Relaxed structures from a DFT study of interstitial O at the coherent twin boundary on (10-12) in Ru (P63/mmc)

They can include metastable forms and reference structures, such as a clean host or a free molecule. Learned potentials proposed many of the starting structures, and made any amorphous part.

A guest at one site (ORu264), relaxed in r2SCAN:
265
Lattice="8.1128 -6.3332 0 8.1128 6.3332 0 0 0 34.8499" pbc="T T T"
Ru 5.412 -0.568 0.449
Ru 10.817 -0.564 0.434
Ru 8.11 5.765 0.449
Ru 2.704 -0.562 0.453
Ru 8.113 -0.563 0.45
Ru 13.521 -0.563 0.45
Ru 8.105 -4.325 0.926
Ru 2.704 2.005 0.928
Ru 5.417 2.008 0.926
Ru 8.112 2.013 0.943
Ru 10.817 2.013 0.944
Ru 13.522 2.013 0.943
Ru 4.057 -2.337 2.013
Ru 6.762 -2.335 2.01
Ru 9.429 -2.345 1.964
Ru 12.205 -2.345 1.964
Ru 6.759 3.998 2.01
Ru 9.464 3.996 2.013
Ru 1.34 0.233 2.564
Ru 4.069 0.233 2.564
Ru 6.77 0.238 2.571
Ru 9.466 0.231 2.551
Ru 12.169 0.231 2.551
Ru 14.865 0.238 2.571
Ru 10.817 -4.157 3.528
Ru 5.387 -4.087 3.53
Ru 8.104 -4.105 3.502
Ru 5.418 2.228 3.502
Ru 8.135 2.246 3.53
Ru 10.817 2.239 3.528
Ru 10.817 -1.636 3.931
Ru 8.11 -1.425 4.147
Ru 13.524 -1.425 4.147
Ru 2.704 -1.386 4.156
Ru 5.424 -1.413 4.157
Ru 8.098 4.92 4.157
Ru 6.79 -3.292 5.499
Ru 9.436 -3.31 5.492
O 10.817 -0.5 5.526
Ru 6.74 0.433 5.48
Ru 14.895 0.433 5.48
Ru 1.349 0.469 5.454
Ru 4.06 0.469 5.454
Ru 9.295 0.684 5.461
Ru 12.34 0.684 5.461
Ru 4.086 3.023 5.492
Ru 6.732 3.041 5.499
Ru 9.495 3.139 5.504
Ru 12.14 3.139 5.504
Ru 8.116 -1.458 6.805
Ru 13.519 -1.458 6.805
Ru 2.704 -1.378 6.783
Ru 5.424 -1.437 6.79
Ru 8.097 4.896 6.79
Ru 10.817 -1.731 7.06
Ru 2.704 2.048 7.417
Ru 8.128 2.117 7.432
Ru 10.817 2.103 7.434
Ru 13.507 2.117 7.432
Ru 8.11 -4.243 7.45
Ru 5.412 2.091 7.45
Ru 1.341 0.092 8.449
Ru 4.067 0.092 8.449
Ru 6.767 0.1 8.437
Ru 9.463 0.091 8.442
Ru 12.172 0.091 8.442
Ru 14.868 0.1 8.437
Ru 4.056 -2.498 8.943
Ru 6.765 -2.493 8.947
Ru 6.757 3.84 8.947
Ru 9.466 3.835 8.943
Ru 9.43 -2.511 9.001
Ru 12.204 -2.511 9.001
Ru 8.105 -4.506 10.036
Ru 2.704 1.821 10.036
Ru 5.417 1.827 10.036
Ru 8.113 1.836 10.019
Ru 10.817 1.836 10.016
Ru 13.521 1.836 10.019
Ru 2.704 -0.766 10.528
Ru 5.412 -0.774 10.532
Ru 8.114 -0.764 10.528
Ru 10.817 -0.765 10.541
Ru 13.521 -0.764 10.528
Ru 8.11 5.559 10.532
Ru 4.058 -2.794 11.577
Ru 6.761 -2.795 11.582
Ru 9.466 -2.796 11.594
Ru 12.168 -2.796 11.594
Ru 6.761 3.539 11.582
Ru 9.464 3.539 11.577
Ru 1.352 0.934 12.117
Ru 4.057 0.934 12.117
Ru 6.761 0.939 12.121
Ru 9.466 0.938 12.111
Ru 12.168 0.938 12.111
Ru 14.874 0.939 12.121
Ru 2.704 -1.093 13.164
Ru 5.41 -1.085 13.156
Ru 8.114 -1.086 13.16
Ru 10.817 -1.088 13.164
Ru 13.52 -1.086 13.16
Ru 8.112 5.248 13.156
Ru 5.409 -3.683 13.679
Ru 8.111 -3.685 13.683
Ru 10.817 -3.692 13.692
Ru 5.411 2.648 13.683
Ru 8.113 2.65 13.679
Ru 10.817 2.655 13.674
Ru 1.352 0.621 14.74
Ru 4.057 0.621 14.74
Ru 6.761 0.62 14.742
Ru 9.466 0.622 14.739
Ru 12.169 0.622 14.739
Ru 14.873 0.62 14.742
Ru 4.057 -1.973 15.26
Ru 6.76 -1.974 15.263
Ru 9.465 -1.975 15.264
Ru 12.169 -1.975 15.264
Ru 6.761 4.359 15.263
Ru 9.465 4.36 15.26
Ru 5.408 -3.995 16.302
Ru 8.113 -3.996 16.305
Ru 10.817 -3.995 16.305
Ru 5.409 2.337 16.305
Ru 8.114 2.339 16.302
Ru 10.817 2.337 16.304
Ru 2.704 -0.258 16.826
Ru 5.409 -0.258 16.825
Ru 8.113 -0.258 16.825
Ru 10.817 -0.256 16.824
Ru 13.521 -0.258 16.825
Ru 8.112 6.076 16.825
Ru 4.056 -2.286 17.882
Ru 6.761 -2.287 17.883
Ru 9.465 -2.287 17.884
Ru 12.169 -2.287 17.884
Ru 6.761 4.047 17.883
Ru 9.465 4.047 17.882
Ru 6.76 -4.883 18.407
Ru 9.465 -4.884 18.407
Ru 4.056 1.449 18.407
Ru 6.761 1.45 18.407
Ru 9.465 1.449 18.407
Ru 12.17 1.449 18.407
Ru 2.704 -0.572 19.449
Ru 5.409 -0.573 19.449
Ru 8.113 -0.572 19.448
Ru 10.817 -0.572 19.449
Ru 13.521 -0.572 19.448
Ru 8.113 5.761 19.449
Ru 5.409 -3.173 19.979
Ru 8.113 -3.174 19.98
Ru 10.817 -3.174 19.98
Ru 5.409 3.159 19.98
Ru 8.113 3.16 19.979
Ru 10.817 3.159 19.98
Ru 6.761 -5.202 21.036
Ru 9.465 -5.203 21.036
Ru 4.057 1.13 21.036
Ru 6.761 1.131 21.036
Ru 9.465 1.131 21.036
Ru 12.17 1.131 21.036
Ru 4.057 -1.47 21.533
Ru 6.761 -1.47 21.533
Ru 9.465 -1.47 21.533
Ru 12.169 -1.47 21.533
Ru 6.76 4.863 21.533
Ru 9.465 4.863 21.533
Ru 5.409 -3.467 22.613
Ru 8.113 -3.467 22.612
Ru 10.817 -3.467 22.613
Ru 5.409 2.866 22.612
Ru 8.113 2.866 22.613
Ru 10.817 2.866 22.612
Ru 8.112 -6.059 23.122
Ru 2.704 0.274 23.121
Ru 5.409 0.274 23.122
Ru 8.113 0.275 23.121
Ru 10.817 0.274 23.122
Ru 13.521 0.275 23.121
Ru 4.056 -1.726 24.111
Ru 6.761 -1.726 24.111
Ru 9.465 -1.726 24.111
Ru 12.17 -1.726 24.111
Ru 6.761 4.607 24.111
Ru 9.465 4.607 24.111
Ru 6.761 -4.52 24.761
Ru 9.465 -4.52 24.761
Ru 4.057 1.813 24.761
Ru 6.761 1.813 24.761
Ru 9.465 1.814 24.762
Ru 12.169 1.814 24.762
Ru 5.408 -2.676 26.036
Ru 8.113 -2.676 26.035
Ru 10.817 -2.677 26.035
Ru 5.409 3.657 26.035
Ru 8.113 3.657 26.036
Ru 10.817 3.657 26.036
Ru 2.704 -0.089 26.065
Ru 5.409 -0.09 26.065
Ru 8.113 -0.09 26.067
Ru 10.817 -0.09 26.066
Ru 13.521 -0.09 26.067
Ru 8.112 6.243 26.065
Ru 6.76 -4.545 27.371
Ru 9.465 -4.547 27.37
Ru 4.057 1.787 27.37
Ru 6.761 1.788 27.371
Ru 9.465 1.787 27.371
Ru 12.169 1.787 27.371
Ru 4.057 -1.866 28.008
Ru 6.761 -1.866 28.007
Ru 9.465 -1.865 28.006
Ru 12.169 -1.865 28.006
Ru 6.761 4.468 28.007
Ru 9.465 4.468 28.008
Ru 8.112 -6.202 28.949
Ru 2.704 0.131 28.949
Ru 5.409 0.131 28.949
Ru 8.113 0.13 28.948
Ru 10.817 0.132 28.95
Ru 13.521 0.13 28.948
Ru 5.408 -3.63 29.509
Ru 8.113 -3.631 29.506
Ru 10.817 -3.63 29.505
Ru 5.409 2.702 29.506
Ru 8.113 2.703 29.509
Ru 10.817 2.703 29.507
Ru 6.761 -1.651 30.584
Ru 9.465 -1.651 30.582
Ru 12.17 -1.651 30.582
Ru 4.057 -1.65 30.586
Ru 6.761 4.683 30.584
Ru 9.465 4.683 30.586
Ru 1.351 0.925 31.064
Ru 4.058 0.925 31.064
Ru 6.762 0.925 31.06
Ru 9.465 0.926 31.065
Ru 12.169 0.926 31.065
Ru 14.872 0.925 31.06
Ru 5.409 -3.398 32.132
Ru 8.111 -3.4 32.127
Ru 10.817 -3.405 32.119
Ru 5.411 2.933 32.127
Ru 8.112 2.936 32.132
Ru 10.817 2.938 32.136
Ru 2.704 -0.822 32.663
Ru 5.41 -0.816 32.669
Ru 8.114 -0.816 32.667
Ru 10.817 -0.817 32.661
Ru 13.521 -0.816 32.667
Ru 8.112 5.517 32.669
Ru 6.76 -5.153 33.69
Ru 9.466 -5.158 33.696
Ru 4.056 1.175 33.696
Ru 6.761 1.18 33.69
Ru 9.467 1.178 33.701
Ru 12.168 1.178 33.701
Ru 4.058 -2.572 34.24
Ru 6.76 -2.574 34.236
Ru 9.466 -2.573 34.226
Ru 12.169 -2.573 34.226
Ru 6.761 3.76 34.236
Ru 9.464 3.761 34.24

A guest at one site (ORu264), relaxed in r2SCAN:
265
Lattice="8.1128 -6.3332 0 8.1128 6.3332 0 0 0 34.8499" pbc="T T T"
Ru 2.704 -0.428 0.415
Ru 5.441 -0.414 0.417
Ru 8.124 -0.402 0.447
Ru 10.817 -0.404 0.446
Ru 13.51 -0.402 0.447
Ru 8.081 5.92 0.417
Ru 10.817 -4.097 0.754
Ru 8.112 -4.15 0.965
Ru 5.419 -4.15 0.964
Ru 5.41 2.183 0.965
Ru 8.103 2.183 0.964
Ru 10.817 2.171 0.956
Ru 4.065 -2.175 2.005
Ru 6.776 -2.145 2.009
Ru 9.469 -2.112 2.026
Ru 12.165 -2.112 2.026
Ru 6.746 4.188 2.009
Ru 9.457 4.158 2.005
Ru 1.193 0.315 2.518
Ru 4.216 0.315 2.518
Ru 9.475 0.468 2.549
Ru 12.16 0.468 2.549
O 2.704 1.486 2.513
Ru 6.769 0.467 2.551
Ru 14.865 0.467 2.551
Ru 5.418 -3.857 3.621
Ru 8.116 -3.832 3.65
Ru 5.406 2.501 3.65
Ru 8.104 2.476 3.621
Ru 10.817 2.482 3.605
Ru 10.817 -3.591 3.917
Ru 2.704 -1.265 4.104
Ru 5.412 -1.275 4.12
Ru 8.114 -1.25 4.119
Ru 13.521 -1.25 4.119
Ru 10.817 -1.147 4.127
Ru 8.11 5.058 4.12
Ru 1.348 0.747 5.217
Ru 4.061 0.747 5.217
Ru 6.754 0.737 5.194
Ru 14.881 0.737 5.194
Ru 9.454 0.757 5.202
Ru 12.181 0.757 5.202
Ru 4.048 -3.008 5.724
Ru 6.768 -3.014 5.746
Ru 6.754 3.319 5.746
Ru 9.474 3.325 5.724
Ru 9.404 -2.977 5.844
Ru 12.231 -2.977 5.844
Ru 2.704 -1.01 6.695
Ru 5.406 -1.017 6.702
Ru 8.096 -0.983 6.702
Ru 10.817 -0.989 6.709
Ru 13.538 -0.983 6.702
Ru 8.116 5.316 6.702
Ru 8.113 1.721 7.346
Ru 10.817 1.711 7.338
Ru 13.522 1.721 7.346
Ru 8.113 -4.632 7.358
Ru 2.704 1.702 7.359
Ru 5.408 1.701 7.358
Ru 6.762 -2.733 8.649
Ru 6.76 3.6 8.649
Ru 4.057 -2.734 8.659
Ru 9.466 -2.737 8.661
Ru 12.169 -2.737 8.661
Ru 1.358 -0.15 8.656
Ru 4.051 -0.15 8.656
Ru 6.768 -0.144 8.664
Ru 9.456 -0.14 8.658
Ru 12.178 -0.14 8.658
Ru 14.866 -0.144 8.664
Ru 9.465 3.599 8.659
Ru 8.114 -4.628 9.968
Ru 2.704 1.705 9.97
Ru 5.408 1.705 9.968
Ru 8.111 1.711 9.959
Ru 10.817 1.702 9.964
Ru 13.523 1.711 9.959
Ru 2.704 -1.027 10.609
Ru 5.409 -1.03 10.603
Ru 8.115 -1.031 10.606
Ru 10.817 -1.028 10.599
Ru 13.52 -1.031 10.606
Ru 8.113 5.304 10.603
Ru 4.057 -3.024 11.571
Ru 6.761 -3.026 11.575
Ru 9.466 -3.026 11.58
Ru 12.168 -3.026 11.58
Ru 6.761 3.308 11.575
Ru 9.465 3.309 11.571
Ru 1.352 0.726 12.103
Ru 4.057 0.726 12.103
Ru 6.761 0.726 12.103
Ru 9.465 0.726 12.101
Ru 12.169 0.726 12.101
Ru 14.873 0.726 12.103
Ru 2.704 -1.264 13.181
Ru 5.409 -1.264 13.179
Ru 8.113 -1.263 13.18
Ru 10.817 -1.264 13.179
Ru 13.521 -1.263 13.18
Ru 8.112 5.069 13.179
Ru 5.408 -3.853 13.673
Ru 8.112 -3.854 13.675
Ru 10.817 -3.854 13.675
Ru 5.409 2.479 13.675
Ru 8.113 2.48 13.673
Ru 10.817 2.48 13.672
Ru 1.352 0.461 14.73
Ru 4.057 0.461 14.73
Ru 6.761 0.46 14.73
Ru 9.465 0.461 14.728
Ru 12.169 0.461 14.728
Ru 14.874 0.46 14.73
Ru 4.057 -2.133 15.269
Ru 6.761 -2.133 15.269
Ru 9.465 -2.133 15.269
Ru 12.169 -2.133 15.269
Ru 6.761 4.2 15.269
Ru 9.465 4.2 15.269
Ru 5.409 -4.142 16.305
Ru 8.113 -4.142 16.305
Ru 10.817 -4.142 16.306
Ru 5.409 2.192 16.305
Ru 8.113 2.191 16.305
Ru 10.817 2.191 16.305
Ru 2.704 -0.393 16.823
Ru 5.409 -0.393 16.823
Ru 8.113 -0.393 16.822
Ru 10.817 -0.393 16.823
Ru 13.522 -0.393 16.822
Ru 8.113 5.94 16.823
Ru 4.056 -2.414 17.888
Ru 6.761 -2.413 17.888
Ru 9.465 -2.413 17.888
Ru 12.17 -2.413 17.888
Ru 6.761 3.92 17.888
Ru 9.465 3.92 17.888
Ru 6.761 -4.998 18.406
Ru 9.465 -4.998 18.406
Ru 4.057 1.335 18.406
Ru 6.761 1.336 18.406
Ru 9.465 1.335 18.406
Ru 12.169 1.335 18.406
Ru 2.704 -0.674 19.442
Ru 5.409 -0.673 19.442
Ru 8.113 -0.673 19.442
Ru 10.817 -0.673 19.442
Ru 13.522 -0.673 19.442
Ru 8.113 5.66 19.442
Ru 5.409 -3.267 19.982
Ru 8.113 -3.267 19.982
Ru 10.817 -3.267 19.982
Ru 5.409 3.066 19.982
Ru 8.113 3.066 19.982
Ru 10.817 3.066 19.982
Ru 1.352 1.047 21.038
Ru 4.057 1.047 21.038
Ru 6.761 1.047 21.037
Ru 9.465 1.047 21.038
Ru 12.169 1.047 21.038
Ru 14.874 1.047 21.037
Ru 4.057 -1.543 21.531
Ru 6.761 -1.543 21.531
Ru 9.465 -1.543 21.531
Ru 12.17 -1.543 21.531
Ru 6.761 4.79 21.531
Ru 9.465 4.79 21.531
Ru 5.409 -3.533 22.608
Ru 8.113 -3.533 22.608
Ru 10.817 -3.533 22.608
Ru 5.409 2.8 22.608
Ru 8.113 2.8 22.608
Ru 10.817 2.8 22.608
Ru 8.113 -6.114 23.138
Ru 2.704 0.219 23.138
Ru 5.409 0.219 23.138
Ru 8.113 0.219 23.138
Ru 10.817 0.219 23.138
Ru 13.521 0.219 23.138
Ru 4.057 -1.777 24.106
Ru 6.761 -1.777 24.105
Ru 9.465 -1.777 24.106
Ru 12.169 -1.777 24.106
Ru 6.761 4.556 24.105
Ru 9.465 4.556 24.106
Ru 6.761 -4.511 24.745
Ru 9.466 -4.511 24.745
Ru 4.056 1.822 24.745
Ru 6.761 1.822 24.745
Ru 9.465 1.822 24.746
Ru 12.17 1.822 24.746
Ru 5.41 -2.66 26.05
Ru 8.112 3.673 26.05
Ru 10.817 3.673 26.049
Ru 8.113 -2.66 26.05
Ru 10.817 -2.659 26.051
Ru 2.704 -0.072 26.051
Ru 5.409 -0.071 26.052
Ru 8.113 -0.072 26.051
Ru 10.817 -0.072 26.052
Ru 13.522 -0.072 26.051
Ru 5.408 3.673 26.05
Ru 8.113 6.262 26.052
Ru 6.762 -4.513 27.359
Ru 9.465 -4.511 27.358
Ru 4.057 1.822 27.358
Ru 6.76 1.82 27.359
Ru 9.465 1.822 27.362
Ru 12.169 1.822 27.362
Ru 4.057 -1.786 27.997
Ru 6.762 -1.783 27.996
Ru 9.466 -1.782 27.998
Ru 12.169 -1.782 27.998
Ru 9.465 4.547 27.997
Ru 6.759 4.55 27.996
Ru 8.113 -6.12 28.961
Ru 2.704 0.209 28.956
Ru 5.409 0.214 28.961
Ru 8.114 0.215 28.967
Ru 10.817 0.214 28.964
Ru 13.521 0.215 28.967
Ru 5.41 -3.538 29.494
Ru 8.113 -3.537 29.494
Ru 10.817 -3.538 29.495
Ru 5.408 2.796 29.494
Ru 8.112 2.795 29.494
Ru 10.817 2.794 29.497
Ru 4.056 -1.552 30.572
Ru 6.761 -1.549 30.569
Ru 9.465 -1.546 30.577
Ru 12.169 -1.546 30.577
Ru 6.761 4.784 30.569
Ru 9.466 4.781 30.572
Ru 1.352 1.039 31.058
Ru 4.057 1.039 31.058
Ru 6.761 1.039 31.067
Ru 9.465 1.042 31.071
Ru 12.169 1.042 31.071
Ru 14.874 1.039 31.067
Ru 5.408 -3.276 32.125
Ru 8.11 -3.272 32.119
Ru 10.817 -3.277 32.115
Ru 5.412 3.062 32.119
Ru 8.114 3.057 32.125
Ru 10.817 3.053 32.121
Ru 2.704 -0.681 32.661
Ru 5.414 -0.695 32.65
Ru 8.109 -0.674 32.658
Ru 10.817 -0.677 32.667
Ru 13.525 -0.674 32.658
Ru 8.108 5.639 32.65
Ru 6.761 -5.015 33.697
Ru 9.441 -5.013 33.672
Ru 4.08 1.32 33.672
Ru 6.761 1.319 33.697
Ru 9.463 1.328 33.705
Ru 12.171 1.328 33.705
Ru 4.06 -2.423 34.227
Ru 6.769 -2.426 34.225
Ru 9.452 -2.417 34.223
Ru 12.183 -2.417 34.223
Ru 6.753 3.908 34.225
Ru 9.462 3.91 34.227

A guest at one site (ORu264), relaxed in r2SCAN:
265
Lattice="8.1128 -6.3332 0 8.1128 6.3332 0 0 0 34.8499" pbc="T T T"
Ru 2.71 -0.403 0.446
Ru 5.418 -0.393 0.439
Ru 8.116 -0.383 0.445
Ru 10.814 -0.383 0.445
Ru 13.512 -0.393 0.439
Ru 8.107 5.93 0.446
Ru 8.027 -4.137 0.893
Ru 10.903 -4.137 0.893
Ru 5.413 -4.143 0.963
Ru 5.404 2.19 0.963
Ru 8.114 2.192 0.969
Ru 10.816 2.192 0.969
Ru 9.465 -1.963 1.911
Ru 4.056 -2.147 2.012
Ru 6.724 -2.11 2.012
Ru 12.206 -2.11 2.012
Ru 6.761 4.187 2.012
Ru 9.465 4.185 2.008
O 9.465 -3.876 2.472
Ru 4.094 0.422 2.548
Ru 14.836 0.422 2.548
Ru 1.352 0.347 2.599
Ru 6.764 0.467 2.558
Ru 9.465 0.483 2.559
Ru 12.166 0.467 2.558
Ru 5.401 -3.865 3.628
Ru 5.416 2.468 3.628
Ru 8.122 2.478 3.622
Ru 10.809 2.478 3.622
Ru 7.933 -3.895 3.727
Ru 10.997 -3.895 3.727
Ru 2.698 -1.274 4.111
Ru 5.404 -1.277 4.125
Ru 8.112 -1.268 4.114
Ru 10.818 -1.268 4.114
Ru 13.526 -1.277 4.125
Ru 8.119 5.06 4.111
Ru 1.352 0.701 5.244
Ru 4.065 0.715 5.195
Ru 6.769 0.707 5.195
Ru 9.465 0.716 5.191
Ru 12.161 0.707 5.195
Ru 14.865 0.715 5.195
Ru 4.054 -3.043 5.741
Ru 6.763 3.29 5.741
Ru 9.465 3.296 5.735
Ru 6.751 -3.031 5.771
Ru 9.465 -3.034 5.752
Ru 12.179 -3.031 5.771
Ru 2.716 -1.042 6.701
Ru 5.407 -1.044 6.708
Ru 8.113 -1.039 6.697
Ru 10.817 -1.039 6.697
Ru 13.523 -1.044 6.708
Ru 8.102 5.291 6.701
Ru 8.116 1.687 7.341
Ru 10.814 1.687 7.341
Ru 8.116 -4.648 7.356
Ru 2.702 1.686 7.356
Ru 5.415 1.691 7.351
Ru 13.515 1.691 7.351
Ru 9.465 -2.758 8.644
Ru 9.465 -0.168 8.65
Ru 4.054 -2.755 8.652
Ru 6.759 -2.754 8.668
Ru 12.172 -2.754 8.668
Ru 1.352 -0.171 8.651
Ru 4.06 -0.166 8.652
Ru 6.763 -0.165 8.654
Ru 12.167 -0.165 8.654
Ru 14.87 -0.166 8.652
Ru 6.763 3.578 8.652
Ru 9.465 3.575 8.653
Ru 8.115 -4.649 9.965
Ru 2.703 1.684 9.965
Ru 5.41 1.685 9.964
Ru 8.114 1.684 9.96
Ru 10.817 1.684 9.96
Ru 13.52 1.685 9.964
Ru 2.704 -1.043 10.601
Ru 5.41 -1.044 10.601
Ru 8.114 -1.042 10.602
Ru 10.816 -1.042 10.602
Ru 13.52 -1.044 10.601
Ru 8.113 5.29 10.601
Ru 4.056 -3.04 11.569
Ru 6.761 -3.039 11.569
Ru 9.465 -3.04 11.571
Ru 12.169 -3.039 11.569
Ru 6.761 3.293 11.569
Ru 9.465 3.294 11.567
Ru 1.352 0.713 12.1
Ru 4.056 0.713 12.1
Ru 6.761 0.713 12.1
Ru 9.465 0.714 12.1
Ru 12.169 0.713 12.1
Ru 14.874 0.713 12.1
Ru 2.705 -1.277 13.177
Ru 5.409 -1.277 13.177
Ru 8.113 -1.277 13.178
Ru 10.817 -1.277 13.178
Ru 13.522 -1.277 13.177
Ru 8.112 5.056 13.177
Ru 5.409 -3.866 13.671
Ru 8.113 -3.866 13.671
Ru 10.817 -3.866 13.671
Ru 5.408 2.467 13.671
Ru 8.113 2.468 13.671
Ru 10.817 2.468 13.671
Ru 1.352 0.45 14.728
Ru 4.056 0.45 14.727
Ru 6.761 0.449 14.727
Ru 9.465 0.45 14.727
Ru 12.169 0.449 14.727
Ru 14.874 0.45 14.727
Ru 4.056 -2.143 15.267
Ru 6.761 -2.143 15.268
Ru 9.465 -2.144 15.267
Ru 12.169 -2.143 15.268
Ru 6.761 4.19 15.267
Ru 9.465 4.191 15.267
Ru 5.409 -4.151 16.304
Ru 8.113 -4.151 16.304
Ru 10.817 -4.151 16.304
Ru 5.409 2.182 16.304
Ru 8.113 2.183 16.303
Ru 10.817 2.183 16.303
Ru 2.704 -0.402 16.822
Ru 5.409 -0.401 16.822
Ru 8.113 -0.401 16.822
Ru 10.817 -0.401 16.822
Ru 13.522 -0.401 16.822
Ru 8.113 5.932 16.822
Ru 4.057 -2.421 17.887
Ru 6.761 -2.421 17.887
Ru 9.465 -2.421 17.887
Ru 12.169 -2.421 17.887
Ru 6.761 3.912 17.887
Ru 9.465 3.912 17.887
Ru 6.761 -5.004 18.406
Ru 9.465 -5.005 18.406
Ru 4.056 1.329 18.406
Ru 6.761 1.329 18.406
Ru 9.465 1.329 18.405
Ru 12.169 1.329 18.406
Ru 2.704 -0.679 19.442
Ru 5.409 -0.679 19.442
Ru 8.113 -0.679 19.442
Ru 10.817 -0.679 19.442
Ru 13.521 -0.679 19.442
Ru 8.113 5.654 19.442
Ru 5.409 -3.272 19.982
Ru 8.113 -3.272 19.982
Ru 10.817 -3.272 19.982
Ru 5.409 3.061 19.982
Ru 8.113 3.061 19.982
Ru 10.817 3.061 19.982
Ru 1.352 1.043 21.038
Ru 4.057 1.043 21.038
Ru 6.761 1.043 21.038
Ru 9.465 1.044 21.038
Ru 12.169 1.043 21.038
Ru 14.873 1.043 21.038
Ru 4.056 -1.546 21.532
Ru 6.761 -1.545 21.532
Ru 9.465 -1.545 21.532
Ru 12.169 -1.545 21.532
Ru 6.761 4.787 21.532
Ru 9.465 4.788 21.531
Ru 5.409 -3.535 22.609
Ru 8.113 -3.535 22.609
Ru 10.817 -3.535 22.609
Ru 5.409 2.798 22.609
Ru 8.113 2.799 22.609
Ru 10.817 2.799 22.609
Ru 8.113 -6.115 23.141
Ru 2.704 0.218 23.141
Ru 5.409 0.218 23.141
Ru 8.113 0.218 23.141
Ru 10.817 0.218 23.141
Ru 13.521 0.218 23.141
Ru 4.057 -1.779 24.107
Ru 6.761 -1.778 24.107
Ru 9.465 -1.778 24.107
Ru 12.169 -1.778 24.107
Ru 6.761 4.555 24.107
Ru 9.465 4.554 24.107
Ru 6.761 -4.508 24.746
Ru 9.465 -4.509 24.746
Ru 4.056 1.825 24.746
Ru 6.761 1.825 24.748
Ru 9.465 1.825 24.748
Ru 12.169 1.825 24.748
Ru 5.408 -2.655 26.055
Ru 8.114 -2.655 26.054
Ru 10.816 -2.655 26.054
Ru 2.704 -0.066 26.056
Ru 5.409 -0.067 26.054
Ru 8.113 -0.067 26.055
Ru 10.817 -0.067 26.055
Ru 13.521 -0.067 26.054
Ru 5.409 3.678 26.055
Ru 8.112 3.678 26.055
Ru 10.818 3.678 26.055
Ru 8.113 6.267 26.056
Ru 6.761 -4.505 27.363
Ru 9.465 -4.507 27.359
Ru 4.056 1.828 27.363
Ru 6.76 1.828 27.363
Ru 9.465 1.828 27.365
Ru 12.17 1.828 27.363
Ru 4.057 -1.775 28.002
Ru 6.762 -1.776 28.001
Ru 9.465 -1.771 28.002
Ru 12.168 -1.776 28.001
Ru 6.76 4.558 28.002
Ru 9.465 4.556 28.002
Ru 8.115 -6.112 28.966
Ru 2.703 0.221 28.966
Ru 5.409 0.222 28.969
Ru 8.112 0.225 28.972
Ru 10.818 0.225 28.972
Ru 13.521 0.222 28.969
Ru 5.409 -3.529 29.499
Ru 8.113 -3.529 29.498
Ru 10.817 -3.529 29.498
Ru 5.408 2.805 29.499
Ru 8.113 2.805 29.501
Ru 10.817 2.805 29.501
Ru 4.055 -1.54 30.577
Ru 6.759 -1.537 30.577
Ru 9.465 -1.537 30.58
Ru 12.171 -1.537 30.577
Ru 6.762 4.793 30.577
Ru 9.465 4.796 30.582
Ru 1.352 1.051 31.068
Ru 4.058 1.05 31.069
Ru 6.761 1.053 31.07
Ru 9.465 1.052 31.074
Ru 12.169 1.053 31.07
Ru 14.873 1.05 31.069
Ru 5.407 -3.263 32.128
Ru 8.111 -3.265 32.118
Ru 10.819 -3.265 32.118
Ru 5.41 3.071 32.128
Ru 8.114 3.072 32.133
Ru 10.816 3.072 32.133
Ru 2.706 -0.671 32.671
Ru 5.41 -0.666 32.664
Ru 8.105 -0.665 32.667
Ru 10.825 -0.665 32.667
Ru 13.52 -0.666 32.664
Ru 8.111 5.662 32.671
Ru 6.753 -5.002 33.696
Ru 9.465 -4.996 33.697
Ru 4.064 1.331 33.696
Ru 6.754 1.348 33.7
Ru 9.465 1.345 33.704
Ru 12.176 1.348 33.7
Ru 4.055 -2.408 34.229
Ru 6.761 -2.42 34.233
Ru 9.465 -2.398 34.178
Ru 12.169 -2.42 34.233
Ru 6.762 3.926 34.229
Ru 9.465 3.922 34.234
